Relaxed structures: Pmn21 Cu2ZnSiS4(010) on P-3m1 Pr2O2S(0001)

2 cells of Cu2ZnSiS4(010) on 6 of Pr2O2S(0001), with [100] along [1-100]; the film is strained by −1.7% and −5.0% in the plane and +3.3% along its normal. The learned potential PET-MAD placed the film on the substrate, for up to three pairs of terminations. DFT then relaxed up to 6 Å on each side of the interface, with the rest of the substrate held and the rest of the film rigid, and the same atoms of each slab alone.

The interface (24 Cu, 36 O, 36 Pr, 66 S, 12 Si and 12 Zn atoms), relaxed in r2SCAN+rVV10:
186
Lattice="0 6.9228 0 -11.9907 0 0 0 0 53.76" pbc="T T F"
O -7.999 2.304 7.269
O -4.002 2.304 7.269
O -0.005 2.304 7.269
O -9.997 5.766 7.269
O -6 5.766 7.269
O -2.003 5.766 7.269
Pr -9.998 1.151 7.854
Pr -6.001 1.151 7.854
Pr -2.004 1.151 7.854
Pr -7.999 4.613 7.854
Pr -4.003 4.613 7.854
Pr -0.006 4.613 7.854
S -7.998 0.001 9.837
S -4.002 0.001 9.837
S -0.005 0.001 9.837
S -9.997 3.462 9.837
S -6 3.462 9.837
S -2.003 3.462 9.837
Pr -8 2.305 11.805
Pr -4.003 2.305 11.805
Pr -0.006 2.305 11.805
Pr -9.998 5.766 11.805
Pr -6.002 5.766 11.805
Pr -2.005 5.766 11.805
O -9.992 1.154 12.457
O -5.995 1.154 12.457
O -1.998 1.154 12.457
O -7.994 4.615 12.457
O -3.997 4.615 12.457
O 0 4.615 12.457
O -7.994 2.308 14.231
O -3.997 2.308 14.231
O 0 2.308 14.231
O -9.992 5.769 14.231
O -5.995 5.769 14.231
O -1.998 5.769 14.231
Pr -9.992 1.154 14.854
Pr -5.995 1.154 14.854
Pr -1.998 1.154 14.854
Pr -7.994 4.615 14.854
Pr -3.997 4.615 14.854
Pr 0 4.615 14.854
S -7.994 0 16.776
S -3.997 0 16.776
S 0 0 16.776
S -9.992 3.461 16.776
S -5.995 3.461 16.776
S -1.998 3.461 16.776
Pr -7.994 2.308 18.699
Pr -3.997 2.308 18.699
Pr 0 2.308 18.699
Pr -9.992 5.769 18.699
Pr -5.995 5.769 18.699
Pr -1.998 5.769 18.699
O -9.992 1.154 19.322
O -5.995 1.154 19.322
O -1.998 1.154 19.322
O -7.994 4.615 19.322
O -3.997 4.615 19.322
O 0 4.615 19.322
O -7.994 2.308 21.095
O -3.997 2.308 21.095
O 0 2.308 21.095
O -9.992 5.769 21.095
O -5.995 5.769 21.095
O -1.998 5.769 21.095
Pr -9.991 1.157 21.724
Pr -5.993 1.153 21.723
Pr -1.998 1.152 21.724
Pr -11.986 4.612 21.726
Pr -7.995 4.612 21.729
Pr -3.996 4.616 21.722
S -5.968 3.464 23.64
S -1.996 3.465 23.64
S -4.006 6.901 23.629
S -11.945 0.015 23.656
S -8.009 0.022 23.656
S -10.003 3.43 23.651
Pr -3.987 2.257 25.543
Pr -7.93 2.331 25.594
Pr -0.042 2.333 25.622
Pr -9.982 5.732 25.588
Pr -6.04 5.796 25.585
Pr -1.923 5.782 25.556
O -2.022 1.12 26.02
O -8.012 4.594 25.984
O -5.938 1.14 26.113
O -11.93 4.603 26.093
O -3.994 4.636 26.176
O -9.998 1.196 26.354
Cu -3.797 4.837 28.041
Cu -9.807 1.508 28.226
S -1.656 2.634 28.547
S -7.706 2.567 28.642
S -7.626 6.012 28.618
S -1.777 5.956 28.607
Cu -9.752 6.014 29.217
Cu -3.748 2.583 29.273
S -10.83 4.123 29.571
Si -7.07 4.271 29.719
Si -0.955 4.32 29.669
S -4.934 4.392 29.835
Zn -1.17 0.825 29.916
Zn -6.926 0.846 29.96
S -4.637 0.717 30.06
S -10.814 0.845 30.097
S -7.731 4.303 31.742
S -1.645 4.315 31.704
Zn -10.04 4.28 31.752
Zn -3.934 4.338 31.921
Si -9.988 0.848 32.075
S -7.864 0.849 32.063
Si -4.007 0.852 32.067
S -1.877 0.855 32.089
Cu -6.932 2.648 33.084
Cu -0.928 2.65 33.09
Cu -6.94 5.966 33.077
Cu -0.918 5.983 33.089
S -10.672 6.058 33.134
S -10.684 2.539 33.154
S -4.698 2.546 33.161
S -4.707 6.101 33.182
S -7.687 2.643 35.232
S -1.692 2.643 35.232
S -7.684 5.978 35.231
S -1.689 5.978 35.231
Cu -9.934 2.525 35.297
Cu -3.938 2.525 35.297
Cu -9.928 6.091 35.3
Cu -3.932 6.091 35.3
S -10.863 4.31 36.334
S -4.868 4.31 36.334
Si -6.991 4.31 36.352
Si -0.995 4.31 36.352
Zn -7.028 0.849 36.518
Zn -1.032 0.849 36.518
S -10.712 0.848 36.624
S -4.717 0.848 36.624
S -7.714 4.31 38.354
S -1.719 4.31 38.354
Zn -10.022 4.311 38.467
Zn -4.027 4.311 38.467
Si -9.991 0.85 38.628
S -7.868 0.849 38.648
Si -3.996 0.85 38.628
S -1.873 0.849 38.648
S -10.686 2.517 39.748
S -4.69 2.517 39.748
Cu -6.934 2.635 39.683
Cu -0.939 2.635 39.683
Cu -6.933 5.986 39.682
Cu -0.938 5.986 39.682
S -10.684 6.104 39.75
S -4.688 6.104 39.75
S -7.706 2.609 41.803
S -1.711 2.609 41.803
S -7.702 6.025 41.803
S -1.707 6.025 41.803
Cu -9.948 2.489 41.909
Cu -3.952 2.489 41.909
Cu -9.943 6.132 41.913
Cu -3.947 6.132 41.913
S -10.884 4.312 42.884
Si -7.013 4.315 42.851
S -4.888 4.312 42.884
Si -1.018 4.315 42.851
Zn -7.017 0.856 43.17
Zn -1.022 0.856 43.17
S -10.701 0.852 43.294
S -4.706 0.852 43.294
S -7.804 4.315 44.818
S -1.809 4.315 44.818
Zn -10.167 4.318 45.08
Zn -4.172 4.318 45.08
Si -10.019 0.854 45.341
S -7.873 0.852 45.332
Si -4.023 0.854 45.341
S -1.878 0.852 45.332
Cu -6.645 2.672 45.705
Cu -0.649 2.672 45.705
Cu -6.641 5.956 45.708
Cu -0.646 5.956 45.708
S -10.618 2.535 46.485
S -4.622 2.535 46.485
S -10.615 6.097 46.488
S -4.62 6.097 46.488

The strained slab of Pmn21 Cu2ZnSiS4(010) alone (24 Cu, 48 S, 12 Si and 12 Zn atoms), relaxed in r2SCAN+rVV10:
96
Lattice="0 6.9228 0 -11.9907 0 0 0 0 32" pbc="T T F"
S -7.579 2.599 7.011
S -1.585 2.598 7.011
S -7.58 5.978 7.011
S -1.584 5.977 7.011
Cu -9.625 2.487 7.743
Cu -3.63 2.489 7.743
Cu -9.626 6.086 7.743
Cu -3.63 6.087 7.744
S -10.835 4.286 8.17
Si -6.989 4.288 8.152
S -4.84 4.288 8.17
Si -0.993 4.287 8.152
Zn -7.09 0.827 8.398
Zn -1.095 0.826 8.397
S -10.747 0.826 8.646
S -4.751 0.827 8.646
S -7.66 4.286 10.197
S -1.665 4.287 10.197
Zn -9.964 4.288 10.325
Zn -3.969 4.288 10.325
Si -9.967 0.826 10.627
S -7.842 0.826 10.582
Si -3.972 0.826 10.627
S -1.847 0.826 10.582
Cu -6.908 2.637 11.582
Cu -0.913 2.638 11.582
Cu -6.907 5.936 11.58
Cu -0.911 5.936 11.58
S -10.665 2.532 11.678
S -4.669 2.533 11.678
S -10.663 6.042 11.68
S -4.668 6.042 11.68
S -7.65 2.618 13.743
S -1.655 2.618 13.743
S -7.647 5.953 13.741
S -1.652 5.953 13.741
Cu -9.897 2.5 13.808
Cu -3.901 2.5 13.808
Cu -9.891 6.066 13.81
Cu -3.895 6.066 13.81
S -10.826 4.285 14.845
S -4.831 4.285 14.845
Si -6.954 4.285 14.862
Si -0.958 4.285 14.862
Zn -6.991 0.824 15.028
Zn -0.995 0.824 15.028
S -10.675 0.823 15.134
S -4.68 0.823 15.134
S -7.677 4.285 16.864
S -1.682 4.285 16.864
Zn -9.985 4.286 16.977
Zn -3.99 4.286 16.977
Si -9.954 0.824 17.138
Si -3.959 0.824 17.138
S -7.831 0.824 17.159
S -1.836 0.824 17.159
Cu -6.897 2.61 18.193
Cu -0.902 2.61 18.193
Cu -6.896 5.96 18.192
Cu -0.901 5.96 18.192
S -10.649 2.492 18.258
S -4.653 2.492 18.258
S -10.647 6.08 18.26
S -4.651 6.08 18.26
S -7.669 2.584 20.313
S -1.674 2.584 20.313
S -7.665 6 20.313
S -1.67 6 20.313
Cu -9.911 2.464 20.419
Cu -3.916 2.464 20.419
Cu -9.906 6.107 20.423
Cu -3.91 6.107 20.423
S -10.847 4.287 21.394
Si -6.976 4.29 21.361
S -4.851 4.287 21.394
Si -0.981 4.29 21.361
Zn -6.98 0.831 21.681
Zn -0.985 0.831 21.681
S -10.664 0.827 21.804
S -4.669 0.827 21.804
S -7.767 4.29 23.328
S -1.772 4.29 23.328
Zn -10.13 4.293 23.59
Zn -4.135 4.293 23.59
S -7.836 0.827 23.842
S -1.841 0.827 23.842
Si -9.982 0.829 23.851
Si -3.986 0.829 23.851
Cu -6.608 2.647 24.215
Cu -0.613 2.647 24.215
Cu -6.604 5.931 24.218
Cu -0.609 5.931 24.218
S -10.581 2.51 24.995
S -4.585 2.51 24.995
S -10.578 6.072 24.998
S -4.583 6.072 24.998
